Relaxed crystal structures

Ba2Al (C2/m), relaxed in vdW-DF3-opt2:
{"group": "C2/m", "cell": {"a": 17.953, "b": 4.516, "c": 6.863, "beta": 103.25}, "sites": [["Ba", "4i", 0.0843, 0, 0.2956], ["Ba", "4i", 0.3429, 0, 0.1724], ["Al", "4i", 0.2644, 0, 0.6119]]}

BaAlSi (P-6m2), relaxed in vdW-DF3-opt2:
{"group": "P-6m2", "cell": {"a": 4.298, "c": 5.104}, "sites": [["Ba", "1a", 0, 0, 0], ["Al", "1d", "1/3", "2/3", 0.5], ["Si", "1f", "2/3", "1/3", 0.5]]}

Ba3Al2Si3 (P-62m), relaxed in vdW-DF3-opt2:
{"group": "P-62m", "cell": {"a": 7.799, "c": 4.483}, "sites": [["Ba", "3f", 0.7043, 0, 0], ["Al", "2d", "1/3", "2/3", 0.5], ["Si", "3g", 0.3659, 0, 0.5]]}

Ba3Al2Ge3 (P-62m), relaxed in vdW-DF3-opt2:
{"group": "P-62m", "cell": {"a": 7.865, "c": 4.528}, "sites": [["Ba", "3f", 0.7009, 0, 0], ["Al", "2d", "1/3", "2/3", 0.5], ["Ge", "3g", 0.3598, 0, 0.5]]}

Ba3Al2C3 (P-62m), relaxed in vdW-DF3-opt2:
{"group": "P-62m", "cell": {"a": 6.749, "c": 4.193}, "sites": [["Ba", "3f", 0.7176, 0, 0], ["Al", "2d", "1/3", "2/3", 0.5], ["C", "3g", 0.4223, 0, 0.5]]}

BaAlN (P4/nmm), relaxed in vdW-DF3-opt2:
{"group": "P4/nmm", "origin": 2, "cell": {"a": 3.962, "c": 8.183}, "sites": [["Ba", "2c", 0.25, 0.25, 0.6561], ["Al", "2c", 0.25, 0.25, 0.081], ["N", "2c", 0.25, 0.25, 0.302]]}

Ba3Pt3Al2 (P-62m), relaxed in vdW-DF3-opt2:
{"group": "P-62m", "cell": {"a": 7.8, "c": 4.316}, "sites": [["Ba", "3f", 0.6963, 0, 0], ["Al", "2d", "1/3", "2/3", 0.5], ["Pt", "3g", 0.3723, 0, 0.5]]}

Ba3Ir3Al2 (P-62m), relaxed in vdW-DF3-opt2:
{"group": "P-62m", "cell": {"a": 7.625, "c": 4.282}, "sites": [["Ba", "3f", 0.6977, 0, 0], ["Al", "2d", "1/3", "2/3", 0.5], ["Ir", "3g", 0.367, 0, 0.5]]}

Ba3Rh3Al2 (P-62m), relaxed in vdW-DF3-opt2:
{"group": "P-62m", "cell": {"a": 7.628, "c": 4.327}, "sites": [["Ba", "3f", 0.6957, 0, 0], ["Al", "2d", "1/3", "2/3", 0.5], ["Rh", "3g", 0.3673, 0, 0.5]]}

Ba3Pt4Al2 (P-62m), relaxed in vdW-DF3-opt2:
{"group": "P-62m", "cell": {"a": 7.621, "c": 4.654}, "sites": [["Ba", "3f", 0.6896, 0, 0], ["Al", "2d", "1/3", "2/3", 0.5], ["Pt", "3g", 0.3551, 0, 0.5], ["Pt", "1b", 0, 0, 0.5]]}

Ba3Pd3Al2 (P-62m), relaxed in vdW-DF3-opt2:
{"group": "P-62m", "cell": {"a": 7.854, "c": 4.362}, "sites": [["Ba", "3f", 0.6902, 0, 0], ["Al", "2d", "1/3", "2/3", 0.5], ["Pd", "3g", 0.3674, 0, 0.5]]}

BaPtAl (P63/mmc), relaxed in vdW-DF3-opt2:
{"group": "P6_3/mmc", "cell": {"a": 4.327, "c": 9.913}, "sites": [["Ba", "2a", 0, 0, 0], ["Al", "2c", "1/3", "2/3", 0.25], ["Pt", "2d", "1/3", "2/3", 0.75]]}

Ba3Al2Si3 (R32), relaxed in vdW-DF3-opt2:
{"group": "R32", "cell": {"a": 7.739, "c": 14.099}, "sites": [["Ba", "9e", 0.6458, 0, 0.5], ["Al", "6c", 0, 0, 0.3418], ["Si", "9d", 0.3547, 0, 0]]}

Ba3Al2Si3 (Cmcm), relaxed in vdW-DF3-opt2:
{"group": "Cmcm", "cell": {"a": 4.533, "b": 12.652, "c": 15.144}, "sites": [["Ba", "4c", 0, 0.1389, 0.25], ["Ba", "8f", 0, 0.4309, 0.1039], ["Al", "8f", 0, 0.2665, 0.5965], ["Si", "4c", 0, 0.8327, 0.25], ["Si", "8f", 0, 0.1539, 0.044]]}

Ba3Al2Si3 (Cmcm), relaxed in vdW-DF3-opt2:
{"group": "Cmcm", "cell": {"a": 5.059, "b": 41.845, "c": 4.251}, "sites": [["Ba", "4c", 0, 0.4579, 0.25], ["Ba", "4c", 0, 0.6334, 0.25], ["Ba", "4c", 0, 0.2798, 0.25], ["Al", "4c", 0, 0.0737, 0.25], ["Al", "4c", 0, 0.8371, 0.25], ["Si", "4c", 0, 0.0143, 0.25], ["Si", "4c", 0, 0.8966, 0.25], ["Si", "4c", 0, 0.1946, 0.25]]}
